Relaxed structures: P63/mmc BN(0001) on P-3m1 Pd3P2S8(0001)

7 cells of BN(0001) on 1 of Pd3P2S8(0001), with [1-540] along [11-20]; the film is strained by +3.7% and +3.7% in the plane and +0.4% along its normal. The learned potential PET-MAD placed the film on the substrate, for up to three pairs of terminations. DFT then relaxed up to 6 Å on each side of the interface, with the rest of the substrate held and the rest of the film rigid, and the same atoms of each slab alone.

The strained slab of P63/mmc BN(0001) alone (42 B and 42 N atoms), relaxed in r2SCAN+rVV10:
84
Lattice="6.8632 0 0 -3.4316 5.9437 0 0 0 30.24" pbc="T T F"
B 5.324 0.301 6.683
N 3.853 0.584 6.68
B 0.912 1.15 6.683
N -0.559 1.433 6.681
B 3.364 1.999 6.683
N 1.892 2.282 6.681
B -1.048 2.848 6.682
N 4.343 3.131 6.681
B 1.403 3.697 6.683
N -0.069 3.98 6.681
B 3.854 4.546 6.683
N 2.382 4.829 6.681
B -0.558 5.395 6.682
N -2.03 5.678 6.681
N 5.319 0.304 10.074
B 3.848 0.587 10.074
N 0.907 1.153 10.075
B -0.564 1.436 10.074
N 3.358 2.002 10.074
B 1.887 2.285 10.073
N -1.054 2.851 10.075
B 4.338 3.134 10.074
N 1.396 3.701 10.074
B -0.074 3.984 10.075
N 3.848 4.549 10.074
B 2.377 4.833 10.074
N -0.564 5.399 10.074
B -2.035 5.682 10.075
B 5.311 0.304 13.491
N 3.841 0.587 13.491
B 0.899 1.153 13.491
N -0.571 1.436 13.491
B 3.351 2.002 13.491
N 1.88 2.285 13.491
B -1.062 2.851 13.491
N 4.331 3.134 13.491
B 1.39 3.7 13.491
N -0.081 3.983 13.491
B 3.841 4.55 13.491
N 2.37 4.833 13.491
B -0.571 5.399 13.491
N -2.042 5.682 13.491
N 5.311 0.304 16.74
B 3.841 0.587 16.74
N 0.899 1.153 16.74
B -0.571 1.436 16.74
N 3.351 2.002 16.74
B 1.88 2.285 16.74
N -1.062 2.851 16.74
B 4.331 3.134 16.74
N 1.39 3.7 16.74
B -0.081 3.983 16.74
N 3.841 4.55 16.74
B 2.37 4.833 16.74
N -0.571 5.399 16.74
B -2.042 5.682 16.74
B 5.313 0.298 20.152
N 3.842 0.58 20.152
B 0.901 1.147 20.152
N -0.57 1.429 20.152
B 3.352 1.996 20.152
N 1.881 2.278 20.152
B -1.06 2.845 20.152
N 4.332 3.127 20.152
B 1.391 3.694 20.152
N -0.08 3.976 20.152
B 3.842 4.543 20.152
N 2.372 4.825 20.152
B -0.57 5.392 20.152
N -2.041 5.675 20.152
N 5.321 0.305 23.56
B 3.851 0.588 23.558
N 0.909 1.154 23.56
B -0.561 1.438 23.558
N 3.36 2.003 23.56
B 1.89 2.287 23.558
N -1.052 2.853 23.56
B 4.341 3.136 23.558
N 1.399 3.702 23.56
B -0.071 3.985 23.558
N 3.85 4.551 23.56
B 2.38 4.834 23.558
N -0.562 5.4 23.56
B -2.032 5.683 23.558
